Relaxed surfaces of Zr3Pd3Sb4 (I-43d)

Miller indices refer to the conventional cell with roughly a = 9.2 Å. A slab's termination, or an adsorbate's site, needn't be the most stable one. Unless it was free, the lattice is the bulk crystal's, which may come from another functional.

A (110) slab (12 Pd, 16 Sb and 12 Zr atoms), relaxed in r2SCAN+rVV10:
40
Lattice="8.1273 0 0 -2.7091 7.6625 0 0 0 28.2719" pbc="T T F"
Sb 3.821 7.624 7.548
Pd 4.994 2.025 8.461
Sb 2.272 3.025 8.477
Zr 4.56 5.057 8.788
Pd 1.968 5.794 9.174
Zr -0.461 2.192 9.256
Sb -0.59 5.245 9.455
Pd -2.237 7.309 9.82
Zr 3.267 0.505 10.05
Sb 4.908 3.129 10.87
Sb 3.456 7.12 10.861
Zr 1.99 4.29 11.527
Pd -0.716 3.501 11.642
Sb 0.765 1.282 11.934
Zr 5.981 5.791 12.415
Pd 3.274 1.911 12.531
Sb 0.738 6.965 12.941
Zr 6.024 1.44 13.282
Pd 3.241 6.218 13.338
Sb 4.114 3.853 14.109
Sb 0.051 3.853 14.162
Pd -0.823 6.218 14.934
Zr 1.96 1.44 14.99
Sb 4.802 6.965 15.331
Pd 7.338 1.911 15.741
Zr 1.917 5.791 15.857
Sb 4.829 1.282 16.338
Pd 3.347 3.501 16.63
Zr 6.054 4.29 16.745
Sb 0.845 3.129 17.402
Sb -0.608 7.12 17.411
Zr 7.33 0.505 18.222
Pd 1.826 7.309 18.452
Sb 3.474 5.245 18.817
Zr 3.602 2.192 19.016
Pd 6.031 5.794 19.098
Zr 0.496 5.057 19.484
Pd 0.93 2.025 19.811
Sb 6.336 3.025 19.795
Sb -0.243 7.624 20.723

A (110) slab (12 Pd, 16 Sb and 12 Zr atoms), relaxed in r2SCAN+rVV10 with the first 14 atoms held:
40
Lattice="8.1273 0 0 -2.7091 7.6625 0 0 0 27.7984" pbc="T T F"
Zr 3.386 0.479 11.647
Pd -2.032 7.184 11.647
Sb 4.934 3.285 12.477
Sb 3.58 7.116 12.477
Pd -0.677 3.352 13.306
Zr 2.032 4.31 13.306
Sb 0.871 1.231 13.663
Pd 3.386 1.916 14.136
Zr -2.032 5.747 14.136
Sb 0.871 6.978 14.609
Zr 6.095 1.437 14.965
Pd 3.386 6.226 14.965
Sb 0.097 3.831 15.795
Sb 4.161 3.831 15.795
Sb 6.091 2.768 7.7
Pd 5.56 5.372 7.776
Sb 2.778 6.034 7.914
Zr 4.013 0.688 8.315
Pd 0.489 2.35 8.435
Zr 0.099 4.909 8.599
Sb -1.441 7.517 8.978
Pd 4.939 2.258 10.103
Zr 4.753 5.148 10.171
Sb 2.311 3.085 10.266
Pd 2.074 5.814 10.64
Zr -0.646 1.945 10.85
Sb -0.379 5.132 11.424
Zr 2.114 1.496 16.699
Pd -0.557 6.254 16.707
Sb 5.059 7.002 16.764
Pd -0.653 1.882 17.347
Zr 2.13 5.825 17.474
Sb 4.932 1.381 18.105
Zr 6.123 4.273 18.204
Pd 3.191 3.533 18.301
Sb 0.783 2.904 19.38
Sb -0.225 6.686 19.352
Zr 7.908 0.071 19.477
Pd 2.443 7.015 19.8
Sb 4.196 5.105 20.276

A (211) slab (18 Pd, 24 Sb and 18 Zr atoms), relaxed in r2SCAN+rVV10 with the first 20 atoms held:
60
Lattice="8.1273 0 0 0 13.2719 0 0 0 25.7415" pbc="T T F"
Sb 2.225 7.821 11.331
Sb 6.289 12.086 11.331
Zr 7.45 9.124 11.537
Zr 3.386 10.783 11.537
Zr 4.741 1.659 12.016
Zr 0.677 4.977 12.016
Pd 4.741 8.295 12.016
Pd 0.677 11.613 12.016
Pd 2.032 2.488 12.495
Pd 6.095 4.147 12.495
Sb 7.643 2.132 13.247
Sb 3.58 4.504 13.247
Sb 2.225 0 13.385
Sb 6.289 6.636 13.385
Pd 0.677 7.465 13.452
Pd 4.741 12.442 13.452
Sb 1.452 9.954 13.931
Sb 5.516 9.954 13.931
Zr 3.386 7.465 14.41
Zr 7.45 12.442 14.41
Sb 7.324 1.052 7.282
Sb 3.261 5.584 7.282
Zr 4.681 2.53 8.031
Zr 0.618 4.106 8.031
Pd 1.704 1.748 8.123
Pd 5.768 4.888 8.123
Zr 2.116 8.233 8.527
Zr 6.18 11.675 8.527
Pd 7.552 9.157 8.775
Pd 3.489 10.751 8.775
Sb 3.561 0.039 9.288
Sb 7.624 6.597 9.288
Sb 5.005 8.729 9.265
Sb 0.942 11.178 9.265
Pd 6.114 0.904 9.732
Pd 2.05 5.732 9.732
Sb 2.744 3.241 10.1
Sb 6.807 3.395 10.1
Zr 0.689 0.777 10.565
Zr 4.753 5.859 10.565
Sb 5.054 1.233 15.096
Sb 0.99 5.403 15.096
Zr 2.187 2.411 15.498
Zr 6.251 4.224 15.498
Zr 7.276 8.344 15.732
Zr 3.212 11.564 15.732
Pd 7.678 1.691 15.802
Pd 3.615 4.945 15.802
Pd 4.506 9.15 16.274
Pd 0.443 10.758 16.274
Pd 3.522 0.574 17.136
Pd 7.585 6.062 17.136
Sb 1.87 8.525 17.267
Sb 5.934 11.382 17.267
Sb 4.988 6.738 17.358
Sb 0.924 13.17 17.358
Zr 6.232 1.052 17.861
Sb 4.107 3.239 17.931
Sb 0.043 3.397 17.931
Zr 2.169 5.584 17.861

A (100) slab (18 Pd, 24 Sb and 18 Zr atoms), relaxed in r2SCAN+rVV10 with the first 24 atoms held:
60
Lattice="9.3846 0 0 0 9.3846 0 0 0 29.0769" pbc="T T F"
Sb 1.508 6.2 12.192
Sb 7.877 7.877 12.192
Pd 0 2.346 12.527
Zr 4.692 7.038 12.527
Sb 3.854 0.838 12.862
Sb 5.531 3.854 12.862
Zr 7.038 1.173 13.7
Zr 2.346 3.519 13.7
Pd 7.038 5.865 13.7
Pd 2.346 8.212 13.7
Sb 0.838 0.838 14.538
Sb 8.546 3.854 14.538
Pd 4.692 2.346 14.873
Zr 0 7.038 14.873
Sb 3.184 6.2 15.208
Sb 6.2 7.877 15.208
Zr 3.519 0 16.046
Pd 8.212 0 16.046
Pd 1.173 4.692 16.046
Zr 5.865 4.692 16.046
Sb 6.2 1.508 16.885
Sb 3.184 3.184 16.885
Zr 0 2.346 17.219
Pd 4.692 7.038 17.219
Sb 3.38 3.597 7.467
Pd 4.48 6.418 7.764
Zr 0.624 3.124 8.039
Sb 8.737 5.686 8.014
Sb 9.287 0.07 8.497
Pd 7.339 3.592 9.017
Pd 2.418 1.284 9.103
Zr 2.36 5.849 9.188
Zr 6.863 7.809 9.264
Sb 3.909 8.531 9.495
Sb 5.573 5.341 9.847
Pd 0.108 7.218 10.132
Zr 4.694 2.432 10.182
Sb 7.768 1.555 10.474
Sb 1.601 3.197 10.674
Zr 8.268 4.802 11.294
Pd 5.825 9.364 11.313
Zr 1.3 0.042 11.369
Pd 3.542 4.741 11.434
Sb 8.536 5.499 17.527
Sb 0.795 8.65 17.587
Zr 2.34 6.118 18.325
Pd 7.15 3.473 18.396
Zr 6.922 8.216 18.351
Pd 2.227 1.341 18.511
Zr 4.769 2.399 19.32
Sb 5.53 5.498 19.339
Sb 3.793 8.635 19.271
Pd 9.149 7.069 19.491
Zr 0.392 3.995 20.013
Pd 3.191 4.652 20.317
Pd 5.949 0.166 20.42
Sb 8.007 1.736 20.357
Zr 0.951 9.218 20.535
Sb 2.519 2.203 21.168
Sb 1.317 6.347 21.475

A (321) slab (30 Pd, 40 Sb and 30 Zr atoms), relaxed in r2SCAN+rVV10 with the first 35 atoms held:
100
Lattice="8.1273 0 0 -2.7091 20.2731 0 0 0 27.3174" pbc="T T F"
Sb -1.839 15.774 11.755
Pd 6.095 2.715 11.889
Zr 2.032 10.318 11.889
Sb 0.871 17.842 12.293
Zr 2.032 5.973 12.516
Pd 3.386 18.644 12.516
Sb -0.484 12.154 13.009
Pd -0.677 6.697 13.143
Zr 6.095 9.232 13.143
Sb 2.807 0.724 13.457
Sb 6.87 0.724 13.457
Pd 2.032 3.258 13.457
Sb -0.484 4.086 13.547
Pd 3.386 8.326 13.457
Zr 4.741 13.395 13.457
Zr -2.032 18.463 13.457
Sb 4.934 6.206 13.815
Pd 2.032 12.49 13.77
Zr 0.677 15.024 13.77
Sb 3.58 16.342 13.815
Sb 0.871 8.534 14.263
Zr 4.741 3.077 14.397
Pd -2.032 15.748 14.397
Sb 3.58 10.602 14.801
Pd 6.095 11.404 15.024
Zr 2.032 19.006 15.024
Sb 2.225 4.914 15.517
Zr 0.677 1.991 15.651
Pd -0.677 19.73 15.651
Pd 6.095 1.086 15.965
Zr -0.677 6.154 15.965
Zr 0.677 11.223 15.965
Sb -1.257 13.757 15.965
Sb 2.807 13.757 15.965
Pd 2.032 16.291 15.965
Sb 4.604 6.18 7.776
Pd 0.183 13.028 7.82
Sb 5.408 14.559 8.091
Pd 4.744 0.95 8.235
Zr 7.394 0.052 8.263
Sb 1.294 15.384 8.303
Sb 2.393 18.503 8.33
Sb 2.239 0.315 8.445
Sb 0.649 10.516 8.484
Pd 0.836 2.506 8.637
Zr 3.469 3.446 8.554
Pd 5.164 17.332 8.6
Pd 7.058 6.843 8.735
Zr 2.952 12.824 8.706
Zr 2.128 7.741 8.784
Zr 5.993 9.227 9.019
Sb 6.398 2.74 9.147
Pd 3.275 10.15 9.258
Zr -0.38 17.605 9.377
Sb 0.884 5.007 9.451
Pd 3.441 5.679 10.197
Zr -0.728 13.275 10.167
Zr 3.355 16.428 10.48
Pd 4.713 14 10.651
Sb 5.103 19.088 10.653
Zr 4.86 0.253 10.873
Zr 6.136 5.403 10.91
Sb 0.033 7.956 10.92
Pd -0.655 10.517 10.922
Sb 4.099 8.106 10.955
Sb 4.915 11.38 11.002
Pd 0.68 15.581 10.952
Pd -0.548 19.828 11.142
Zr 0.707 1.974 11.283
Sb 3.609 3.34 11.4
Sb 2.231 13.53 11.394
Sb -0.45 17.125 15.936
Pd 4.791 5.243 16.271
Sb 6.367 9.071 16.252
Sb 4.93 19.221 16.26
Zr 3.478 7.837 16.451
Sb 3.555 1.311 16.759
Pd 0.834 8.455 16.854
Zr 4.688 16.122 17.026
Sb 6.291 3.361 17.439
Zr 4.549 11.837 17.431
Pd 0.706 3.979 17.478
Pd 1.631 12.519 18.092
Zr 0.624 15.258 18.111
Sb 2.221 17.963 18.179
Zr 3.322 4.13 18.252
Zr -0.553 19.02 18.296
Pd 4.823 9.315 18.379
Zr 6.191 0.471 18.504
Pd 6.043 14.19 18.461
Sb 1.31 6.402 18.639
Sb 5.301 6.536 18.655
Sb 2.213 9.947 18.666
Pd 4.94 18.308 18.723
Sb 0.839 1.568 19.035
Zr -0.639 8.656 19.005
Sb -0.925 11.669 18.978
Sb 3.426 14.255 19.083
Pd 3.598 1.034 19.29
Sb -1.478 16.521 19.765

A (332) slab (36 Pd, 48 Sb and 36 Zr atoms), relaxed in r2SCAN+rVV10 with the first 44 atoms held:
120
Lattice="13.2719 0 0 0 15.5626 0 0 0 26.8975" pbc="T T F"
Sb 7.821 1.364 11.394
Sb 5.45 9.145 11.394
Zr 12.442 7.428 11.502
Zr 0.829 15.209 11.502
Pd 12.442 4.598 12.002
Sb 9.954 5.508 12.037
Pd 0.829 12.379 12.002
Sb 3.318 13.289 12.037
Sb 4.504 3.486 12.395
Sb 8.768 11.267 12.395
Pd 2.488 1.768 12.502
Pd 10.783 9.55 12.502
Zr 4.977 0.354 12.752
Pd 11.613 0.354 12.752
Pd 1.659 8.135 12.752
Zr 8.295 8.135 12.752
Zr 4.147 6.72 13.002
Zr 9.124 14.502 13.002
Sb 0 2.375 13.182
Sb 0 10.156 13.182
Sb 1.186 5.608 13.395
Sb 12.086 13.39 13.395
Zr 7.465 3.891 13.502
Zr 5.806 11.672 13.502
Pd 7.465 1.061 14.003
Sb 9.954 1.971 14.038
Pd 5.806 8.842 14.003
Sb 3.318 9.753 14.038
Sb 11.139 7.73 14.395
Sb 2.132 15.512 14.395
Pd 9.124 6.013 14.503
Pd 4.147 13.794 14.503
Pd 4.977 4.598 14.753
Zr 11.613 4.598 14.753
Zr 1.659 12.379 14.753
Pd 8.295 12.379 14.753
Zr 2.488 3.183 15.003
Zr 10.783 10.965 15.003
Sb 6.636 6.619 15.182
Sb 6.636 14.401 15.182
Sb 5.45 2.071 15.396
Sb 7.821 9.853 15.396
Zr 12.442 0.354 15.503
Zr 0.829 8.135 15.503
Sb 3.835 4.848 7.835
Sb 9.437 12.63 7.835
Pd 1.261 4.039 8.096
Pd 12.011 11.82 8.096
Sb 8.541 3.202 8.195
Zr 1.034 6.7 8.173
Sb 4.731 10.983 8.195
Zr 12.238 14.482 8.173
Pd 10.417 1.215 8.579
Pd 2.855 8.996 8.579
Sb 13.222 1.66 8.873
Pd 11.654 7.345 8.942
Sb 0.049 9.441 8.873
Pd 1.618 15.126 8.942
Zr 4.967 7.436 8.989
Zr 8.305 15.217 8.989
Sb 12.187 4.809 9.23
Sb 1.085 12.59 9.23
Zr 9.178 6.031 9.292
Zr 4.094 13.813 9.292
Zr 5.815 3.068 9.598
Zr 7.457 10.849 9.598
Pd 5.806 0.293 9.914
Sb 3.351 1.277 9.936
Pd 7.466 8.074 9.914
Sb 9.921 9.058 9.936
Pd 4.109 5.281 10.517
Sb 2.325 7.172 10.509
Pd 9.163 13.062 10.517
Sb 10.947 14.953 10.509
Zr 1.701 3.806 10.691
Zr 11.571 11.587 10.691
Pd 8.309 3.845 10.822
Pd 4.963 11.627 10.822
Zr 10.822 2.555 10.915
Zr 2.45 10.336 10.915
Sb 6.631 5.885 11.177
Sb 6.641 13.666 11.177
Pd 0.634 5.334 15.968
Sb 3.243 6.191 15.968
Pd 12.638 13.115 15.968
Sb 10.029 13.973 15.968
Sb 8.879 4.128 16.332
Sb 4.393 11.909 16.332
Pd 10.872 2.344 16.457
Pd 2.4 10.126 16.457
Pd 1.818 1.113 16.772
Pd 11.454 8.894 16.772
Zr 8.338 0.963 16.921
Zr 9.049 7.607 16.888
Zr 4.934 8.744 16.921
Zr 4.223 15.389 16.888
Sb 0.067 3.025 17.275
Sb 13.204 10.806 17.275
Zr 6.104 4.611 17.41
Zr 7.168 12.393 17.41
Sb 11.954 6.34 17.867
Sb 1.318 14.121 17.867
Pd 5.926 1.801 18.025
Pd 7.346 9.583 18.025
Sb 3.437 3.082 18.268
Sb 9.835 10.864 18.268
Zr 1.606 5.459 18.387
Pd 4.306 6.414 18.363
Zr 11.666 13.24 18.387
Pd 8.965 14.196 18.363
Pd 8.66 5.485 18.545
Pd 4.612 13.266 18.545
Sb 11.005 0.582 18.616
Sb 2.267 8.363 18.616
Zr 10.66 3.536 18.755
Zr 2.612 11.317 18.755
Sb 6.759 7.205 19.142
Sb 6.513 14.986 19.142
Sb 7.936 2.939 19.416
Sb 5.336 10.72 19.416

A (110) slab with C added as an adsorbate (1 C, 12 Pd, 16 Sb and 12 Zr atoms), relaxed in RPBE with the first 29 atoms held:
41
Lattice="8.2455 0 0 -2.7485 7.774 0 0 0 28.4649" pbc="T T F"
Sb 4.599 4.37 6.277
Pd -1.159 3.507 7.209
Sb 0.779 1.243 7.283
Zr 1.937 4.111 7.596
Pd 3.571 1.894 7.911
Zr -1.874 6.113 8.064
Sb 1.08 7.027 8.235
Pd 3.631 6.175 8.589
Zr 6.274 1.332 8.849
Sb -0.053 3.807 9.666
Sb 4.283 3.772 9.653
Zr 2.043 1.422 10.304
Pd -0.527 6.334 10.467
Sb 5.083 6.989 10.768
Zr 2.145 5.731 11.235
Pd 7.589 1.836 11.37
Sb 5.027 1.102 11.75
Zr 6.2 4.307 12.111
Pd 3.475 3.252 12.169
Sb 0.908 3.336 12.949
Sb -0.466 7.223 13.016
Pd 2.101 7.139 13.795
Zr 7.574 0.42 13.854
Sb 3.653 4.989 14.215
Pd 6.215 5.723 14.595
Zr 3.519 1.844 14.729
Sb 6.457 3.102 15.197
Pd 0.848 2.447 15.498
Zr 0.669 5.309 15.661
Sb -1.494 7.737 16.267
Sb 2.929 7.528 16.389
Zr 5.042 5.263 17.194
Pd 5.142 2.261 17.346
Sb 2.573 2.774 17.748
C 0.051 5.314 17.815
Zr -0.392 3.122 18.014
Pd 2.373 5.391 18.051
Zr 0.538 7.501 18.286
Pd -2.607 7.492 18.745
Sb 6.004 0.715 19.455
Sb -1.191 5.4 19.69

A (110) slab with C added as an adsorbate (1 C, 12 Pd, 16 Sb and 12 Zr atoms), relaxed in RPBE with the first 29 atoms held:
41
Lattice="8.2455 0 0 -2.7485 7.774 0 0 0 28.4649" pbc="T T F"
Sb 4.599 4.37 6.277
Pd -1.159 3.507 7.209
Sb 0.779 1.243 7.283
Zr 1.937 4.111 7.596
Pd 3.571 1.894 7.911
Zr -1.874 6.113 8.064
Sb 1.08 7.027 8.235
Pd 3.631 6.175 8.589
Zr 6.274 1.332 8.849
Sb -0.053 3.807 9.666
Sb 4.283 3.772 9.653
Zr 2.043 1.422 10.304
Pd -0.527 6.334 10.467
Sb 5.083 6.989 10.768
Zr 2.145 5.731 11.235
Pd 7.589 1.836 11.37
Sb 5.027 1.102 11.75
Zr 6.2 4.307 12.111
Pd 3.475 3.252 12.169
Sb 0.908 3.336 12.949
Sb -0.466 7.223 13.016
Pd 2.101 7.139 13.795
Zr 7.574 0.42 13.854
Sb 3.653 4.989 14.215
Pd 6.215 5.723 14.595
Zr 3.519 1.844 14.729
Sb 6.457 3.102 15.197
Pd 0.848 2.447 15.498
Zr 0.669 5.309 15.661
Sb 1.276 0 16.244
Sb 2.916 7.607 16.315
Pd 5.219 2.281 17.402
Zr 5.561 5.224 17.369
Sb 2.642 2.844 17.738
C -0.155 5.214 17.742
Pd 2.879 5.519 17.998
Zr -0.299 3.033 18.053
Zr 0.576 7.4 18.218
Pd -2.351 7.572 18.835
Sb 6.099 0.549 19.322
Sb -0.922 5.397 19.85

A (110) slab with C added as an adsorbate (1 C, 12 Pd, 16 Sb and 12 Zr atoms, net moment 0.2 μB), relaxed in RPBE with the first 29 atoms held:
41
Lattice="8.2455 0 0 -2.7485 7.774 0 0 0 28.4649" pbc="T T F"
Sb 4.599 4.37 6.277
Pd -1.159 3.507 7.209
Sb 0.779 1.243 7.283
Zr 1.937 4.111 7.596
Pd 3.571 1.894 7.911
Zr -1.874 6.113 8.064
Sb 1.08 7.027 8.235
Pd 3.631 6.175 8.589
Zr 6.274 1.332 8.849
Sb -0.053 3.807 9.666
Sb 4.283 3.772 9.653
Zr 2.043 1.422 10.304
Pd -0.527 6.334 10.467
Sb 5.083 6.989 10.768
Zr 2.145 5.731 11.235
Pd 7.589 1.836 11.37
Sb 5.027 1.102 11.75
Zr 6.2 4.307 12.111
Pd 3.475 3.252 12.169
Sb 0.908 3.336 12.949
Sb -0.466 7.223 13.016
Pd 2.101 7.139 13.795
Zr 7.574 0.42 13.854
Sb 3.653 4.989 14.215
Pd 6.215 5.723 14.595
Zr 3.519 1.844 14.729
Sb 6.457 3.102 15.197
Pd 0.848 2.447 15.498
Zr 0.669 5.309 15.661
Sb -1.271 7.703 16.343
Sb 2.926 7.651 16.282
Zr 4.953 5.245 17.128
Pd 4.859 2.424 17.204
Sb 2.29 3.058 17.719
Pd 2.218 5.694 18.021
Zr 7.532 1.947 18.072
Zr 3.656 0.279 18.586
Sb -0.479 5.025 18.671
Pd -2.19 7.268 18.823
C 5.558 1.396 18.934
Sb 3.6 7.356 19.869

A (110) slab with C added as an adsorbate (1 C, 12 Pd, 16 Sb and 12 Zr atoms), relaxed in RPBE with the first 29 atoms held:
41
Lattice="8.2455 0 0 -2.7485 7.774 0 0 0 28.4649" pbc="T T F"
Sb 4.599 4.37 6.277
Pd -1.159 3.507 7.209
Sb 0.779 1.243 7.283
Zr 1.937 4.111 7.596
Pd 3.571 1.894 7.911
Zr -1.874 6.113 8.064
Sb 1.08 7.027 8.235
Pd 3.631 6.175 8.589
Zr 6.274 1.332 8.849
Sb -0.053 3.807 9.666
Sb 4.283 3.772 9.653
Zr 2.043 1.422 10.304
Pd -0.527 6.334 10.467
Sb 5.083 6.989 10.768
Zr 2.145 5.731 11.235
Pd 7.589 1.836 11.37
Sb 5.027 1.102 11.75
Zr 6.2 4.307 12.111
Pd 3.475 3.252 12.169
Sb 0.908 3.336 12.949
Sb -0.466 7.223 13.016
Pd 2.101 7.139 13.795
Zr 7.574 0.42 13.854
Sb 3.653 4.989 14.215
Pd 6.215 5.723 14.595
Zr 3.519 1.844 14.729
Sb 6.457 3.102 15.197
Pd 0.848 2.447 15.498
Zr 0.669 5.309 15.661
Sb -1.384 7.715 16.251
Sb 2.889 7.589 16.361
Zr 4.929 5.322 17.135
Pd 5.066 2.283 17.353
Sb 2.584 3.157 17.505
Pd 1.965 5.662 18.018
Zr -0.298 2.619 18.211
Zr 3.254 0.376 18.555
Pd -2.431 7.575 18.725
C 1.561 1.678 18.894
Sb -0.71 5.403 18.95
Sb 6.08 0.725 19.548

A (110) slab with C added as an adsorbate (1 C, 12 Pd, 16 Sb and 12 Zr atoms), relaxed in RPBE with the first 29 atoms held:
41
Lattice="8.2455 0 0 -2.7485 7.774 0 0 0 28.4649" pbc="T T F"
Sb 4.599 4.37 6.277
Pd -1.159 3.507 7.209
Sb 0.779 1.243 7.283
Zr 1.937 4.111 7.596
Pd 3.571 1.894 7.911
Zr -1.874 6.113 8.064
Sb 1.08 7.027 8.235
Pd 3.631 6.175 8.589
Zr 6.274 1.332 8.849
Sb -0.053 3.807 9.666
Sb 4.283 3.772 9.653
Zr 2.043 1.422 10.304
Pd -0.527 6.334 10.467
Sb 5.083 6.989 10.768
Zr 2.145 5.731 11.235
Pd 7.589 1.836 11.37
Sb 5.027 1.102 11.75
Zr 6.2 4.307 12.111
Pd 3.475 3.252 12.169
Sb 0.908 3.336 12.949
Sb -0.466 7.223 13.016
Pd 2.101 7.139 13.795
Zr 7.574 0.42 13.854
Sb 3.653 4.989 14.215
Pd 6.215 5.723 14.595
Zr 3.519 1.844 14.729
Sb 6.457 3.102 15.197
Pd 0.848 2.447 15.498
Zr 0.669 5.309 15.661
Sb 2.956 7.646 16.313
Sb -1.562 7.693 16.332
Zr 4.843 5.059 17.037
Pd 4.909 2.235 17.364
C 0.569 5.785 17.736
Sb 2.376 3.138 17.792
Zr -0.559 2.069 17.869
Zr 3.223 0.024 18.326
Pd 2.624 5.82 18.385
Pd 5.431 7.106 18.758
Sb -1.039 4.889 18.998
Sb 5.897 0.502 19.75

A (110) slab (12 Pd, 16 Sb and 12 Zr atoms), relaxed in RPBE with the first 29 atoms held:
40
Lattice="8.2455 0 0 -2.7485 7.774 0 0 0 28.4649" pbc="T T F"
Sb 4.599 4.37 6.277
Pd -1.159 3.507 7.209
Sb 0.779 1.243 7.283
Zr 1.937 4.111 7.596
Pd 3.571 1.894 7.911
Zr -1.874 6.113 8.064
Sb 1.08 7.027 8.235
Pd 3.631 6.175 8.589
Zr 6.274 1.332 8.849
Sb -0.053 3.807 9.666
Sb 4.283 3.772 9.653
Zr 2.043 1.422 10.304
Pd -0.527 6.334 10.467
Sb 5.083 6.989 10.768
Zr 2.145 5.731 11.235
Pd 7.589 1.836 11.37
Sb 5.027 1.102 11.75
Zr 6.2 4.307 12.111
Pd 3.475 3.252 12.169
Sb 0.908 3.336 12.949
Sb -0.466 7.223 13.016
Pd 2.101 7.139 13.795
Zr 7.574 0.42 13.854
Sb 3.653 4.989 14.215
Pd 6.215 5.723 14.595
Zr 3.519 1.844 14.729
Sb 6.457 3.102 15.197
Pd 0.848 2.447 15.498
Zr 0.669 5.309 15.661
Sb -1.427 7.692 16.292
Sb 2.91 7.652 16.314
Zr 4.89 5.221 17.114
Pd 5.01 2.283 17.386
Sb 2.45 3.145 17.723
Zr -0.502 2.221 17.897
Pd 2.211 5.782 18.072
Zr 3.304 0.219 18.362
Sb -0.581 5.142 18.664
Pd -2.535 7.407 18.742
Sb 5.958 0.468 19.688
